Relaxed structures: Pm-3m LaB6(111) on P21/c MoO2(100)

2 cells of LaB6(111) on 2 of MoO2(100), with [10-1] along [001]; the film is strained by −3.9% and −4.2% in the plane and +3.3% along its normal. The learned potential PET-MAD placed the film on the substrate, for up to three pairs of terminations. DFT then relaxed up to 6 Å on each side of the interface, with the rest of the substrate held and the rest of the film rigid, and the same atoms of each slab alone.

The interface (60 B, 10 La, 24 Mo and 48 O atoms), relaxed in r2SCAN+rVV10:
142
Lattice="0 5.6361 0 -9.7303 0 0 0 0 40.32" pbc="T T F"
O -8.62 2.232 7.368
O -3.755 2.232 7.368
O -8.404 5.053 7.369
O -3.539 5.053 7.369
Mo -9.567 0.651 8.114
Mo -4.702 0.651 8.114
Mo -7.455 3.469 8.113
Mo -2.59 3.469 8.113
O -6.206 1.947 8.58
O -1.341 1.947 8.58
O -5.956 4.765 8.577
O -1.091 4.765 8.577
O -8.655 1.069 9.729
O -3.79 1.069 9.729
O -8.372 3.888 9.726
O -3.507 3.888 9.726
Mo -7.222 2.322 10.288
Mo -2.357 2.322 10.288
Mo -4.939 5.139 10.285
Mo -0.074 5.139 10.285
O -6.324 0.657 11.045
O -1.459 0.657 11.045
O -5.836 3.472 11.044
O -0.971 3.472 11.044
O -8.256 2.28 12.076
O -3.39 2.28 12.076
O -8.771 5.097 12.076
O -3.906 5.097 12.076
Mo -7.336 0.596 12.87
Mo -2.471 0.596 12.87
Mo -9.692 3.414 12.87
Mo -4.827 3.414 12.87
O -5.931 1.85 13.434
O -1.065 1.85 13.434
O -6.232 4.668 13.434
O -1.367 4.668 13.434
O -8.363 1.037 14.507
O -3.498 1.037 14.507
O -8.665 3.855 14.507
O -3.8 3.855 14.507
Mo -4.903 2.291 15.072
Mo -0.038 2.291 15.072
Mo -7.26 5.109 15.072
Mo -2.395 5.109 15.072
O -5.832 0.606 15.831
O -0.956 0.603 15.839
O -6.331 3.426 15.83
O -1.474 3.422 15.834
O -8.754 2.245 16.874
O -3.907 2.247 16.874
O -8.259 5.066 16.884
O -3.411 5.064 16.871
Mo -4.838 0.572 17.647
Mo -2.489 3.397 17.645
Mo -9.681 0.576 17.653
Mo -7.316 3.394 17.651
O -6.222 1.845 18.206
O -1.348 1.848 18.204
O -5.939 4.657 18.23
O -1.091 4.665 18.208
O -3.75 0.99 19.239
O -8.431 3.774 19.241
O -8.61 0.957 19.308
O -3.562 3.789 19.309
Mo -2.386 2.245 19.81
Mo -0.022 5.03 19.806
Mo -7.28 2.259 19.861
Mo -4.868 5.135 19.857
O -6.191 0.745 20.522
O -1.153 3.535 20.522
O -1.347 0.682 20.608
O -6.094 3.669 20.648
B -1.937 0.692 21.958
B -6.765 3.619 21.968
B -3.421 1.592 22.171
B -8.281 2.756 22.154
B -3.5 5.601 22.217
B -8.321 4.365 22.258
La -6.215 0.75 22.815
La -1.333 3.575 22.811
B -0.749 0.755 23.188
B -8.961 1.625 23.178
B -4.103 2.712 23.186
B -5.609 3.561 23.215
B -4.109 4.459 23.228
B -8.967 5.515 23.216
B -0.261 1.635 24.646
B -8.5 0.771 24.666
B -5.12 2.698 24.666
B -3.63 3.563 24.667
B -5.136 4.417 24.675
B -0.271 5.549 24.663
La -3.021 0.751 25.134
La -7.886 3.576 25.135
B -7.257 0.757 25.747
B -5.748 1.613 25.736
B -0.883 2.715 25.73
B -2.388 3.575 25.747
B -0.888 4.453 25.739
B -5.755 5.513 25.747
B -5.249 0.753 27.174
B -6.743 1.619 27.174
B -1.878 2.708 27.172
B -0.382 3.576 27.169
B -1.882 4.438 27.172
B -6.751 5.525 27.175
La -9.489 0.754 27.718
La -4.624 3.572 27.718
B -3.99 0.772 28.229
B -2.52 1.607 28.222
B -7.363 2.715 28.231
B -8.855 3.59 28.229
B -7.385 4.426 28.222
B -2.498 5.533 28.231
B -2.011 0.756 29.674
B -3.499 1.617 29.677
B -8.363 2.714 29.67
B -6.876 3.574 29.674
B -8.364 4.434 29.677
B -3.498 5.532 29.67
La -6.242 0.759 30.208
La -1.376 3.577 30.208
B -0.742 0.759 30.71
B -8.996 1.611 30.706
B -4.132 2.723 30.709
B -5.607 3.577 30.71
B -4.131 4.429 30.706
B -8.998 5.541 30.709
B -8.516 0.759 32.179
B -0.241 1.603 32.181
B -5.106 2.739 32.185
B -3.651 3.577 32.179
B -5.106 4.421 32.181
B -0.241 5.557 32.185
La -3.002 0.762 32.583
La -7.867 3.58 32.583
B -7.157 0.759 33.024
B -5.782 1.555 33.028
B -0.914 2.785 33.03
B -2.292 3.577 33.024
B -0.917 4.373 33.028
B -5.779 5.603 33.03

The strained slab of Pm-3m LaB6(111) alone (60 B and 10 La atoms), relaxed in r2SCAN+rVV10:
70
Lattice="0 5.6361 0 -9.7303 0 0 0 0 24" pbc="T T F"
B -2.086 0.734 6.598
B -3.469 1.533 6.594
B -8.334 2.753 6.594
B -6.951 3.552 6.598
B -8.334 4.351 6.594
B -3.469 5.572 6.594
La -6.247 0.734 7.087
La -1.381 3.552 7.087
B -0.752 0.734 7.507
B -8.997 1.591 7.502
B -4.132 2.695 7.503
B -5.617 3.552 7.507
B -4.131 4.41 7.502
B -8.997 5.513 7.502
B -8.491 0.734 8.959
B -0.258 1.601 8.96
B -5.123 2.685 8.96
B -3.626 3.552 8.959
B -5.123 4.418 8.96
B -0.258 5.503 8.96
La -3 0.734 9.473
La -7.865 3.552 9.473
B -7.249 0.734 10.034
B -5.742 1.603 10.033
B -0.876 2.683 10.034
B -2.383 3.552 10.034
B -0.877 4.421 10.033
B -5.741 5.501 10.034
B -5.244 0.736 11.464
B -6.742 1.599 11.462
B -1.878 2.686 11.463
B -0.379 3.554 11.464
B -1.877 4.418 11.462
B -6.744 5.504 11.463
La -9.484 0.734 12.012
La -4.619 3.552 12.012
B -3.985 0.751 12.524
B -2.516 1.587 12.517
B -7.359 2.694 12.526
B -8.851 3.569 12.524
B -7.381 4.405 12.517
B -2.494 5.512 12.526
B -2.007 0.736 13.969
B -3.494 1.596 13.972
B -8.359 2.693 13.965
B -6.872 3.554 13.969
B -8.359 4.414 13.972
B -3.494 5.511 13.965
La -6.237 0.738 14.502
La -1.372 3.556 14.502
B -0.737 0.738 15.004
B -8.992 1.59 15.001
B -4.128 2.702 15.003
B -5.603 3.556 15.004
B -4.126 4.408 15.001
B -8.993 5.52 15.003
B -8.512 0.738 16.474
B -0.236 1.583 16.475
B -5.102 2.718 16.48
B -3.647 3.557 16.474
B -5.101 4.401 16.475
B -0.237 5.536 16.48
La -2.997 0.742 16.878
La -7.862 3.56 16.878
B -7.153 0.738 17.319
B -5.778 1.534 17.323
B -0.909 2.764 17.325
B -2.288 3.556 17.319
B -0.912 4.352 17.323
B -5.774 5.582 17.325
